Relaxed surfaces of HgS (F-43m)

Miller indices refer to the conventional cell with roughly a = 5.9 Å. A slab's termination, or an adsorbate's site, needn't be the most stable one. Unless it was free, the lattice is the bulk crystal's, which may come from another functional.

A (100) slab (10 Hg and 10 S atoms), relaxed in r2SCAN:
20
Lattice="5.9284 0 0 0 5.9284 0 0 0 28.9609" pbc="T T F"
Hg 0 0 8.286
S 1.643 1.641 8.474
S 4.286 4.287 8.474
Hg 2.964 0 10.018
Hg 0 2.964 10.014
S 4.461 1.47 11.518
S 1.467 4.458 11.518
Hg 0 0 13.032
Hg 2.964 2.964 12.965
S 1.503 1.482 14.48
S 4.425 4.446 14.48
Hg 0 2.964 15.929
Hg 2.964 0 15.996
S 4.461 1.494 17.442
S 1.467 4.434 17.442
Hg 0 0 18.947
Hg 2.964 2.964 18.943
S 1.643 1.323 20.487
S 4.286 4.606 20.487
Hg 0 2.964 20.675

A (100) slab (5 Hg and 5 S atoms), relaxed in r2SCAN with the first 4 atoms held:
10
Lattice="4.192 0 0 0 4.192 0 0 0 27.4788" pbc="T T F"
Hg 0 0 11.516
S 0 2.096 12.998
Hg 2.096 2.096 14.48
S 2.096 0 15.963
S 0 2.096 7.256
Hg 2.096 2.096 8.464
S 2.096 0 10.124
Hg 0 0 17.407
S 0 2.096 18.955
Hg 2.096 2.096 20.436

A (211) slab (13 Hg and 13 S atoms), relaxed in r2SCAN with the first 10 atoms held:
26
Lattice="4.192 0 0 0 10.2682 0 0 0 28.6615" pbc="T T F"
S 0 4.278 11.91
Hg 0 6.845 11.91
S 2.096 0.856 13.121
Hg 2.096 3.423 13.121
Hg 0 0 14.331
S 0 7.701 14.331
S 2.096 4.278 15.541
Hg 2.096 6.845 15.541
S 0 0.856 16.751
Hg 0 3.423 16.751
S 0.002 7.568 6.759
Hg 2.098 6.462 7.804
S 2.099 4.015 8.088
Hg 0 9.452 8.115
Hg 0.004 3.804 9.417
S 4.19 0.901 9.691
S 2.097 7.543 10.545
Hg 2.093 10.038 10.844
Hg 2.076 10.081 17.847
S 2.147 7.577 17.995
S 0.409 4.28 19.163
Hg 4.152 6.837 19.46
Hg 2.966 2.748 19.891
S 1.559 0.901 20.352
Hg 2.888 9.383 21.234
S 0.358 7.801 21.702

A (110) slab (7 Hg and 7 S atoms), relaxed in r2SCAN:
14
Lattice="4.192 0 0 0 5.9284 0 0 0 26.716" pbc="T T F"
S 2.096 1.442 6.907
Hg 0 0.31 7.619
Hg 2.096 2.918 8.947
S 0 4.357 9.258
S 2.096 1.455 11.201
Hg 0 0.004 11.381
Hg 2.096 2.836 13.358
S 0 4.345 13.358
Hg 0 0.004 15.335
S 2.096 1.455 15.515
S 0 4.357 17.458
Hg 2.096 2.918 17.769
Hg 0 0.31 19.097
S 2.096 1.442 19.809

A (210) slab (24 Hg and 24 S atoms), relaxed in r2SCAN with the first 22 atoms held:
48
Lattice="7.2607 0 0 -2.4202 10.8237 0 0 0 30.0475" pbc="T T F"
Hg 4.84 1.082 11.71
Hg 0 6.494 11.71
S 3.63 3.247 12.373
S -1.21 8.659 12.373
Hg 1.21 2.706 13.035
Hg 3.63 8.118 13.035
S 0 4.871 13.698
S 2.42 10.282 13.698
Hg 4.84 4.329 14.361
Hg 0 9.741 14.361
S 1.21 1.082 15.024
S 3.63 6.494 15.024
Hg 6.051 0.541 15.687
Hg 1.21 5.953 15.687
S 4.84 2.706 16.349
S 0 8.118 16.349
Hg 2.42 2.165 17.012
Hg 4.84 7.577 17.012
S 1.21 4.329 17.675
S 3.63 9.741 17.675
Hg 6.051 3.788 18.338
Hg 1.21 9.2 18.338
S 6.028 1.755 7.119
Hg 4.176 2.974 7.864
S 5.066 9.402 8.144
Hg 0.467 3.016 8.171
S 2.381 4.412 8.371
Hg 5.413 7.235 8.92
Hg 2.911 10.046 8.879
S 3.452 0.43 9.62
S 5.952 5.179 9.854
Hg -1.216 10.461 10.613
Hg 3.342 5.133 10.82
S -0.031 1.774 10.983
S 2.317 7.351 10.956
S 2.421 0.531 19.018
S 5.025 6.07 19.054
Hg 7.165 0.234 19.54
Hg 2.65 5.452 19.453
S 1.023 7.485 20.291
S 6.143 2.286 20.45
Hg 3.643 2.112 20.48
Hg 2.899 8.518 21.202
S 2.806 4.068 21.709
S 4.927 9.487 21.847
Hg -1.529 7.229 22.116
Hg 0.538 4.343 22.214
S 5.847 5.148 23.178
